Relaxed structures: amorphous Zr34Si25Cu22Hf19

A learned potential made each cell by melting and quenching, and DFT then relaxed it at 0 K.

A cell of the glass, with its volume free (22 Cu, 19 Hf, 25 Si and 34 Zr atoms), relaxed in r2SCAN:
100
Lattice="12.1522 0 0 0 12.1522 0 0 0 12.1522" pbc="T T T"
Zr 4.56 11.767 0.118
Zr 11.487 5 0.242
Zr 6.473 4.546 0.388
Si 6.378 1.828 0.469
Zr 8.472 7.125 0.667
Si 2.163 0.963 0.927
Si 11.11 7.712 1.024
Cu 8.681 10.295 1.223
Hf 3.13 8.561 1.334
Zr 6.215 9.391 1.348
Cu 0.499 9.526 1.309
Si 5.199 6.778 1.359
Cu 9.2 0.52 1.454
Hf 11.745 12.029 1.627
Zr 1.823 3.601 1.684
Si 1.104 6.52 1.72
Si 8.943 4.639 1.793
Si 6.722 12.025 1.903
Cu 4.696 4.224 2.239
Zr 10.868 2.881 2.272
Hf 4.378 1.643 2.57
Cu 10.574 9.536 2.625
Zr 2.341 11.108 2.591
Hf 7.709 2.355 2.751
Cu 8.495 8.492 2.963
Zr 7.097 6.072 3.174
Hf 3.249 6.186 3.31
Hf 10.245 6.515 3.371
Cu 5.11 8.017 3.425
Zr 8.54 11.189 3.841
Cu 10.433 0.857 3.851
Zr 0.491 4.787 3.937
Zr 0.603 8.353 3.851
Si 3.121 9.005 4.037
Zr 5.155 10.812 3.974
Hf 1.174 1.473 4.065
Si 2.982 3.616 4.161
Cu 11.935 11.049 4.17
Cu 8.972 4.245 4.389
Cu 6.279 0.911 4.605
Si 6.944 8.662 4.599
Zr 5.847 3.619 4.932
Si 10.988 2.884 4.962
Cu 3.758 0.802 5.092
Si 5.253 6.167 5.132
Hf 9.652 8.775 5.596
Zr 8.538 1.608 5.759
Zr 2.117 10.831 5.88
Hf 11.925 6.591 6.118
Cu 3.559 2.981 6.311
Hf 2.786 5.637 6.256
Zr 7.808 6.44 6.253
Zr 4.417 8.381 6.343
Cu 11.803 9.944 6.434
Zr 11.492 0.635 6.487
Hf 6.982 10.265 6.563
Hf 0.849 3.561 6.72
Cu 4.583 11.155 6.833
Si 9.32 11.319 6.947
Si 2.049 1.216 7.044
Cu 1.686 8.19 6.969
Hf 5.514 1.4 7.242
Zr 10.151 4.212 7.183
Si 7.461 3.477 7.43
Zr 5.421 5.215 7.682
Si 9.979 6.965 7.893
Si 6.312 7.88 8.249
Cu 0.863 11.437 8.387
Cu 7.326 12.047 8.483
Cu 3.109 11.958 8.59
Hf 3.129 3.402 8.846
Hf 11.911 8.857 8.809
Zr 8.755 9.253 8.812
Si 2.534 9.676 8.751
Zr 9.228 1.663 8.876
Zr 0.461 5.575 9.038
Zr 3.302 7.041 9.034
Si 10.866 11.476 9.133
Hf 0.121 2.11 9.26
Zr 7.937 5.37 9.448
Zr 5.386 10.246 9.399
Si 4.614 0.843 9.832
Si 10.411 4.174 9.922
Hf 6.479 2.623 9.99
Si 4.986 4.867 10.277
Cu 2.237 1.205 10.553
Hf 10.264 7.016 10.561
Zr 5.86 7.417 10.918
Si 1.474 3.771 10.996
Cu 3.505 9.117 10.991
Si 10.613 0.559 11.276
Zr 0.978 7.824 11.279
Si 7.815 9.311 11.289
Hf 1.386 10.989 11.274
Zr 7.803 11.991 11.27
Zr 10.571 9.912 11.491
Zr 9.082 2.802 11.843
Zr 3.95 2.758 11.851
Zr 3.092 5.752 12.017
Cu 0.176 2.013 12.087

A cell of the glass, with its volume free (22 Cu, 19 Hf, 25 Si and 34 Zr atoms), relaxed in r2SCAN:
100
Lattice="12.1449 0 0 0 12.1449 0 0 0 12.1449" pbc="T T T"
Zr 0.25 11.131 0.095
Si 8.932 7.462 0.229
Zr 11.358 4.382 0.373
Zr 1.707 6.51 0.517
Cu 6.709 7.038 0.647
Zr 7.044 9.78 0.613
Zr 4.482 5.265 0.75
Zr 9.644 1.81 0.926
Cu 2.266 9.604 1.054
Si 6.098 0.199 1.344
Zr 4.092 2.017 1.328
Cu 10.821 6.828 1.462
Hf 8.186 4.798 1.625
Hf 10.073 9.53 1.659
Si 2.543 11.942 1.775
Zr 0.64 1.828 1.933
Si 2.286 4.04 2.012
Si 7.026 2.278 2.156
Si 3.33 7.919 2.286
Si 10.927 11.877 2.375
Cu 8.6 7.379 2.615
Cu 0.339 5.347 2.727
Hf 8.263 11.932 2.788
Hf 0.594 8.095 2.929
Zr 4.79 10.439 2.857
Si 10.645 3.463 2.973
Zr 5.818 7.217 3.126
Si 7.621 9.384 3.24
Hf 5.389 3.956 3.564
Zr 0.952 11.059 3.755
Zr 2.993 5.835 3.926
Hf 2.788 1.843 4.027
Hf 5.656 0.99 4.12
Cu 7.623 5.494 4.111
Hf 10.297 5.924 4.069
Zr 8.197 2.744 4.425
Hf 11.156 1.242 4.561
Zr 10.115 10.019 4.613
Zr 0.824 3.854 4.957
Zr 3.004 8.642 5.001
Cu 7.11 10.743 5.016
Cu 3.373 11.666 4.961
Cu 0.679 6.617 5.328
Si 5.65 8.722 5.334
Si 8.887 0.202 5.393
Cu 10.37 3.648 5.49
Si 0.434 9.156 5.54
Zr 8.18 7.752 5.579
Si 3.674 3.939 5.787
Hf 5.605 5.938 6.093
Si 10.814 7.677 6.091
Cu 1.313 1.036 6.2
Cu 8.254 4.74 6.33
Cu 6.193 3.172 6.366
Si 6.779 0.888 6.538
Cu 2.764 6.036 6.686
Zr 5.09 10.848 6.815
Hf 3.907 1.524 7.027
Si 11.8 2.427 7.088
Zr 2.031 10.709 7.144
Zr 11.185 11.54 7.083
Hf 10.711 5.306 7.371
Zr 9.154 1.831 7.5
Cu 6.617 8.492 7.647
Hf 8.084 10.829 7.579
Hf 3.978 8.096 7.848
Zr 1.728 3.882 8.035
Cu 4.526 4.175 8.044
Zr 0.83 7.717 8.025
Cu 8.165 6.574 8.051
Hf 9.978 8.791 8.42
Hf 7.468 4.024 8.794
Cu 5.777 6.256 8.843
Si 3.786 11.811 9.014
Zr 6.364 0.723 9.192
Zr 1.136 0.79 9.217
Si 0.118 10.276 9.284
Cu 5.464 9.976 9.506
Zr 10.947 3.169 9.627
Si 0.318 5.482 9.931
Zr 2.982 6.207 9.887
Zr 10.1 11.859 10.037
Hf 3.915 2.229 10.076
Zr 2.524 9.453 10.127
Si 8.559 1.889 10.214
Zr 9.825 6.168 10.235
Hf 7.272 7.993 10.151
Si 7.643 10.613 10.207
Si 5.11 4.592 10.33
Cu 7.103 5.408 11.142
Zr 11.847 8.218 11.169
Cu 9.486 9.41 11.16
Si 8.914 3.925 11.34
Zr 1.806 3.642 11.384
Si 11.917 1.614 11.51
Hf 6.482 2.71 11.748
Zr 4.364 11.466 11.703
Cu 7.75 0.155 11.815
Si 2.143 0.982 11.818
Zr 4.483 8.255 11.896

A cell of the glass, with its volume free (22 Cu, 19 Hf, 25 Si and 34 Zr atoms), relaxed in r2SCAN:
100
Lattice="12.1787 0 0 0 12.1787 0 0 0 12.1787" pbc="T T T"
Zr 2.579 2.829 0.022
Zr 6.824 1.767 0.287
Si 2.105 5.53 0.45
Cu 2.154 9.736 0.43
Si 11.679 0.751 0.489
Si 4.219 0.502 0.686
Zr 11.751 10.125 0.651
Cu 4.961 3.517 0.756
Si 8.124 9.182 0.793
Cu 0.446 7.49 0.916
Zr 9.026 11.777 0.964
Zr 9.823 7.122 1.115
Hf 9.969 3.534 1.461
Hf 6.092 7.637 1.827
Zr 1.814 0.222 2.083
Cu 12.132 2.269 2.222
Zr 2.849 7.732 2.181
Si 6.291 0.073 2.258
Si 6.484 3.837 2.536
Zr 0.535 5.082 2.49
Cu 8.164 5.453 2.463
Zr 3.901 5.056 2.61
Zr 4.296 10.451 2.602
Si 2.092 2.946 2.692
Si 10.012 9.546 2.708
Cu 1.42 9.948 2.891
Zr 4.419 1.824 3.06
Hf 7.509 10.23 3.223
Zr 10.915 12.097 3.232
Hf 8.032 1.748 3.414
Cu 10.388 5.663 3.457
Zr 11.925 8.004 3.784
Cu 6.256 5.948 3.883
Cu 10.574 2.942 4.105
Hf 8.457 7.654 4.118
Si 1.845 6.519 4.466
Si 3.015 11.874 4.578
Hf 5.593 8.556 4.749
Hf 0.966 1.628 4.785
Zr 5.826 3.471 5.135
Zr 2.791 4.071 5.063
Hf 8.678 4.677 5.063
Cu 4.114 6.446 5.128
Cu 0.644 11.088 5.075
Si 8.682 11.872 5.073
Hf 2.654 9.213 5.229
Zr 5.857 12.058 5.239
Hf 12.052 4.993 5.646
Si 3.697 1.667 5.749
Zr 10.366 9.731 5.691
Cu 10.744 0.457 5.863
Si 10.163 6.874 5.976
Si 7.604 9.835 5.953
Cu 6.467 6.156 6.258
Hf 8.413 2.011 6.454
Cu 11.219 2.651 6.681
Cu 0.772 9.462 7.064
Si 4.195 5.16 7.164
Hf 2.11 6.807 7.234
Zr 1.731 2.965 7.344
Cu 4.817 7.596 7.31
Si 7.325 4.245 7.362
Zr 3.393 11.91 7.639
Zr 8.211 7.862 7.723
Si 6.379 0.528 7.848
Zr 0.299 0.187 7.94
Hf 8.725 11.488 7.884
Zr 4.911 2.745 7.978
Cu 3.098 9.237 7.956
Zr 9.926 4.571 8.145
Zr 5.891 9.999 8.272
Si 10.928 10.051 8.329
Si 0.398 5.029 8.445
Hf 11.345 7.389 8.38
Cu 10.117 1.632 8.622
Hf 6.012 5.74 9.126
Si 2.656 1.846 9.513
Zr 7.693 2.582 9.538
Zr 2.81 4.799 9.662
Cu 4.042 7.75 9.692
Hf 1.047 9.537 9.809
Si 3.797 10.268 10.098
Zr 5.072 0.637 10.215
Zr 0.005 2.51 10.175
Zr 9.147 6.431 10.283
Hf 10.894 11.82 10.381
Hf 9.184 9.529 10.456
Si 5.307 3.547 10.639
Si 7.943 12.106 10.588
Si 9.806 3.875 10.853
Zr 6.748 7.842 10.933
Si 11.348 7.942 11.105
Zr 12.025 5.349 11.171
Cu 2.09 7.452 11.242
Zr 1.884 12.057 11.196
Cu 9.563 1.7 11.457
Hf 4.517 6.059 11.806
Cu 4.213 8.712 12.044
Zr 7.336 4.891 12.127
Zr 6.076 10.657 12.122

A cell of the glass, with its volume free (22 Cu, 19 Hf, 25 Si and 34 Zr atoms), relaxed in r2SCAN:
100
Lattice="12.1843 0 0 0 12.1843 0 0 0 12.1843" pbc="T T T"
Hf 3.087 8.807 0.236
Cu 2.679 2.687 0.509
Hf 5.346 2.564 0.598
Si 0.93 7.159 0.568
Cu 9.329 5.342 0.836
Zr 11.644 9.732 0.775
Cu 5.692 11.747 0.811
Cu 1.744 10.915 0.953
Si 7.976 3.585 1.127
Zr 3.15 5.535 1.118
Si 10.628 0.414 1.254
Hf 6.105 8.997 1.305
Hf 7.936 0.932 1.589
Zr 6.241 5.763 1.595
Si 2.767 0.706 1.799
Zr 10.909 3.25 2.198
Hf 10.811 7.07 2.2
Si 8.199 7.653 2.414
Si 0.745 5.498 2.515
Zr 8.955 10.314 2.545
Si 4.103 7.792 2.661
Zr 3.75 10.513 2.752
Zr 1.881 3.056 2.961
Cu 6.784 3.133 2.997
Si 4.512 3.916 2.951
Zr 1.447 8.385 2.976
Si 6.385 11.021 3.145
Hf 0.388 11.902 3.149
Zr 4.958 1.187 3.386
Si 10.061 0.662 3.489
Si 11.242 9.464 3.55
Zr 8.624 5.308 3.661
Cu 9.097 2.671 4.037
Hf 3.046 5.891 4.195
Cu 5.932 5.204 4.346
Zr 6.289 8.012 4.261
Hf 7.731 0.548 4.701
Si 2.246 10.672 4.9
Hf 11.644 5.494 5.05
Hf 9.48 7.93 5.045
Zr 11.627 2.201 5.243
Si 7.695 10.135 5.35
Zr 2.703 1.143 5.384
Cu 7.12 3.217 5.368
Si 1.67 3.943 5.43
Hf 5.037 11.002 5.64
Hf 10.175 11.124 5.612
Zr 3.363 8.495 5.694
Hf 0.29 8.906 5.863
Si 0.457 11.899 5.856
Zr 4.355 3.688 5.977
Si 9.424 3.895 6.007
Si 5.669 1.378 6.154
Si 4.942 6.41 6.193
Cu 9.34 1.555 6.622
Hf 7.564 5.779 6.607
Zr 2.209 5.94 7.242
Cu 9.017 9.246 7.235
Hf 6.475 8.579 7.283
Si 11.637 6.718 7.522
Zr 1.499 2.727 7.707
Hf 2.318 11.045 7.67
Zr 7.463 11.766 7.671
Zr 7.34 2.887 8.012
Zr 11.664 0.547 8.172
Cu 11.303 9.054 8.194
Cu 4.098 8.032 8.34
Cu 1.527 8.407 8.284
Cu 4.809 10.575 8.292
Zr 4.396 1.199 8.476
Zr 10.51 4.16 8.474
Cu 9.929 10.944 8.611
Zr 5.153 5.325 8.67
Hf 9.193 7.139 8.898
Cu 9.285 1.411 9.098
Cu 0.803 4.954 9.302
Si 1.818 0.817 9.608
Cu 6.723 7.318 9.594
Cu 8.075 9.659 9.588
Si 3.001 9.506 9.831
Cu 12.165 2.565 9.969
Si 5.588 2.99 10.097
Zr 2.838 3.465 10.264
Zr 12.001 7.293 10.312
Zr 0.556 10.568 10.256
Zr 2.868 6.666 10.42
Cu 10.288 9.206 10.506
Zr 5.648 9.652 10.529
Zr 6.969 0.701 10.649
Hf 7.536 4.789 10.733
Si 10.092 5.486 10.87
Zr 9.888 11.74 11.081
Zr 3.523 11.852 11.3
Si 4.896 4.887 11.385
Zr 9.767 2.587 11.538
Cu 5.441 7.126 11.608
Hf 8.48 7.836 11.881
Zr 0.267 4.527 12.085
Si 7.746 10.574 12.111
Zr 0.634 1.081 12.157

A cell of the glass, with its volume free (22 Cu, 19 Hf, 25 Si and 34 Zr atoms), relaxed in r2SCAN:
100
Lattice="12.1725 0 0 0 12.1725 0 0 0 12.1725" pbc="T T T"
Hf 3.056 7.378 0.186
Cu 7.147 9.403 0.243
Cu 11.522 3.152 0.263
Zr 2.692 12.151 0.351
Si 4.516 2.269 0.62
Si 10.583 7.089 0.649
Zr 9.438 1.285 0.675
Zr 6.203 12.111 0.677
Cu 5.374 5.803 0.856
Zr 7.852 6.569 1.049
Si 5.424 8.126 1.044
Cu 3.341 4.56 1.279
Cu 10.223 4.883 1.484
Hf 0.842 5.505 1.454
Zr 0.627 9.537 1.453
Hf 9.741 9.47 1.458
Zr 11.751 0.283 1.97
Cu 8.334 11.414 2.246
Zr 3.866 10.009 2.259
Cu 7.345 1.594 2.576
Hf 2.418 2.103 2.558
Cu 4.839 1.025 2.741
Zr 5.599 3.735 2.739
Si 2.084 7.732 2.664
Cu 11.248 2.796 2.874
Zr 6.928 8.976 3.016
Cu 11.897 7.689 3.129
Si 1.773 11.568 3.095
Zr 4.455 6.826 3.293
Zr 8.715 3.785 3.37
Si 11.294 5.197 3.584
Si 7.006 5.953 3.745
Si 6.472 11.716 3.675
Zr 9.402 7.176 3.813
Cu 3.133 4.423 3.89
Hf 9.405 0.743 4.081
Si 0.936 3.636 4.067
Hf 11.283 10.474 4.109
Cu 8.734 9.939 4.396
Si 4.112 2.353 4.759
Zr 1.408 6.272 4.845
Cu 4.788 9.332 4.755
Hf 2.081 9.445 4.859
Hf 3.946 11.831 4.884
Zr 0.765 0.948 5.186
Hf 6.677 1.884 5.371
Cu 11.75 8.507 5.509
Hf 5.212 4.792 5.645
Hf 6.544 7.719 5.739
Zr 11.153 3.77 5.883
Cu 10.963 6.365 5.851
Cu 3.795 7.171 6.086
Hf 8.322 5.163 6.223
Si 9.444 11.179 6.153
Hf 6.787 10.987 6.324
Zr 2.18 3.312 6.54
Zr 9.288 8.48 6.913
Zr 9.247 1.643 6.992
Si 2.19 11.241 7.044
Si 0.751 5.407 7.191
Hf 4.296 0.974 7.422
Zr 11.661 11.317 7.428
Zr 1.163 8.315 7.522
Zr 4.249 9.417 7.477
Si 11.988 1.901 7.637
Si 6.884 0.814 8.135
Si 4.682 3.821 8.158
Hf 6.028 6.274 8.192
Si 6.922 8.951 8.242
Si 9.893 3.994 8.372
Zr 2.948 6.001 8.517
Hf 11.029 6.494 8.509
Si 8.557 6.004 8.742
Zr 8.97 11.15 8.815
Zr 7.279 3.403 8.904
Si 11.041 9.135 8.977
Zr 1.592 0.799 9.272
Cu 2.85 3.138 9.265
Cu 1.269 10.248 9.295
Zr 0.32 3.993 9.432
Cu 2.953 8.418 9.714
Cu 3.553 11.141 9.815
Zr 10.341 1.751 9.901
Hf 6.216 10.916 9.872
Hf 4.933 1.607 10.241
Zr 8.872 8.215 10.427
Zr 5.51 7.85 10.511
Si 7.621 1.003 10.617
Si 7.248 5.657 10.707
Zr 4.712 4.636 10.833
Zr 0.287 7.644 10.854
Hf 9.922 4.952 11.022
Cu 1.974 5.378 11.124
Zr 11.346 10.795 11.11
Cu 2.126 9.767 11.485
Si 0.144 1.004 11.616
Si 8.584 10.996 11.57
Zr 2.016 2.849 11.815
Si 4.529 10.043 11.799
Zr 7.283 3.257 12.171

A cell of the glass, with its volume free (22 Cu, 19 Hf, 25 Si and 34 Zr atoms), relaxed in r2SCAN:
100
Lattice="12.1539 0 0 0 12.1539 0 0 0 12.1539" pbc="T T T"
Si 0.912 3.493 0
Cu 4.994 9.581 0.012
Zr 5.44 6.366 0.082
Hf 6.456 2.764 0.268
Si 8.167 6.755 0.563
Si 9.956 11.31 0.567
Zr 7.533 10.147 0.681
Si 2.874 10.792 0.721
Si 3.179 5.399 1.058
Cu 8.537 4.422 1.184
Zr 2.818 8.199 1.239
Hf 0.636 5.875 1.414
Zr 1.903 1.034 1.455
Cu 6.555 0.429 1.629
Si 0.093 8.504 1.875
Cu 11.565 0.189 1.978
Zr 11.315 3.157 1.964
Cu 4.9 4.129 2.018
Si 5.644 8.273 1.984
Zr 8.991 1.121 2.183
Si 4.51 1.761 2.179
Cu 8.043 8.296 2.446
Hf 4.618 10.911 2.645
Zr 10.185 6.455 2.715
Hf 6.996 5.764 2.845
Cu 6.975 3.012 2.866
Zr 2.236 3.605 2.943
Zr 10.141 9.892 3.007
Zr 1.417 10.635 3.209
Cu 7.432 10.724 3.33
Si 9.171 3.866 3.387
Zr 4.076 6.377 3.383
Si 0.52 1.624 3.898
Hf 1.08 7.315 4.2
Si 3.237 8.856 4.293
Cu 11.147 11.981 4.329
Zr 6.374 0.852 4.384
Hf 3.164 0.903 4.454
Zr 11.817 4.631 4.569
Si 8.438 7.459 4.595
Hf 6.005 8.722 4.561
Zr 4.937 3.742 4.91
Si 8.83 11.751 4.937
Cu 11.84 9.669 5.057
Zr 9.935 2.048 5.294
Si 2.43 5.01 5.324
Si 6.215 6.067 5.351
Cu 4.09 10.715 5.47
Cu 8.665 9.536 5.687
Zr 8.785 4.972 5.772
Cu 6.552 10.84 6.031
Cu 0.705 12.131 5.976
Hf 10.71 7.505 6.054
Zr 3.946 7.038 6.394
Zr 1.48 2.55 6.466
Si 7.366 2.666 6.468
Zr 1.735 9.504 6.739
Zr 4.944 1.433 6.868
Hf 10.583 10.881 7.012
Si 11.115 3.874 7.144
Zr 7.395 7.577 7.188
Si 2.885 11.888 7.299
Zr 0.925 5.934 7.449
Zr 7.851 0.319 7.631
Cu 11.287 1.549 7.553
Hf 6.454 4.78 7.787
Hf 3.523 4.153 8.022
Zr 4.963 9.552 8.027
Cu 7.735 9.965 8.24
Si 9.619 8.61 8.302
Hf 9.918 5.973 8.611
Si 2.629 7.872 8.645
Zr 9.114 2.997 8.935
Hf 0.558 11.89 8.883
Cu 3.055 1.543 9.007
Cu 5.148 6.692 9.024
Cu 4.865 11.98 9.018
Si 10.109 0.512 9.131
Hf 12.15 8.775 9.137
Hf 6.064 2.235 9.413
Zr 0.719 3.289 9.368
Cu 0.024 6.296 10.045
Hf 2.738 10.257 10.095
Si 5.116 4.602 10.192
Zr 9.806 10.422 10.248
Hf 7.411 8.099 10.269
Cu 6.451 10.671 10.259
Hf 7.744 5.048 10.616
Zr 2.53 5.882 10.616
Si 4.272 8.144 10.552
Si 1.897 0.763 10.904
Hf 8.023 0.528 11.024
Zr 11.284 1.337 11.434
Zr 10.732 4.921 11.521
Cu 0.818 7.946 11.623
Zr 4.754 0.269 11.713
Zr 3.541 3.083 11.705
Si 9.14 2.78 11.896
Zr 10.298 8.164 12.038
Zr 0.389 10.614 12.092
